Relaxed surfaces of MoN2Zr2B (Cmcm)

Miller indices refer to the conventional cell with roughly a = 3.2 Å, b = 27.2 Å, c = 3.2 Å. A slab's termination, or an adsorbate's site, needn't be the most stable one. Unless it was free, the lattice is the bulk crystal's, which may come from another functional.

A (010) slab with NH3 added as an adsorbate (B8H3Mo8N17Zr16), relaxed in r2SCAN with the first 24 atoms held:
52
Lattice="0 6.4027 0 -6.3668 -3.2014 0 0 0 26.2773" pbc="T T F"
N -3.979 -1.601 6.327
N -3.979 1.601 6.327
N -0.796 1.601 6.327
N -0.796 4.802 6.327
Zr -5.571 0 6.424
Zr -2.388 0 6.424
Zr -5.571 3.201 6.424
Zr -2.388 3.201 6.424
N -5.571 0 8.511
N -2.388 0 8.511
N -5.571 3.201 8.511
N -2.388 3.201 8.511
Zr -3.979 -1.601 8.716
Zr -3.979 1.601 8.716
Zr -0.796 1.601 8.716
Zr -0.796 4.802 8.716
Mo -5.571 0 10.679
Mo -2.388 0 10.679
Mo -5.571 3.201 10.679
Mo -2.388 3.201 10.679
B -3.979 -1.601 11.385
B -3.979 1.601 11.385
B -0.796 1.601 11.385
B -0.796 4.802 11.385
B -5.571 -1.6 12.396
B -5.571 1.6 12.396
B -2.388 1.6 12.396
B -2.388 4.802 12.396
Mo -3.979 0 13.089
Mo -0.795 0 13.092
Mo -3.979 3.201 13.093
Mo -0.797 3.201 13.092
Zr -5.568 -1.594 15.066
Zr -5.568 1.593 15.066
Zr -2.39 1.594 15.066
Zr -2.39 4.809 15.066
N -3.979 0 15.254
N -0.794 0 15.268
N -3.979 3.201 15.261
N -0.797 3.201 15.271
N -5.572 -1.603 17.427
Zr -3.979 0 17.425
Zr -0.795 0 17.368
N -5.571 1.603 17.427
N -2.387 1.601 17.422
Zr -3.979 3.202 17.357
Zr -0.799 3.202 17.374
N -2.387 4.802 17.422
N -3.928 -0.009 19.862
H -3.348 -0.771 20.212
H -3.535 0.856 20.234
H -4.851 -0.121 20.277
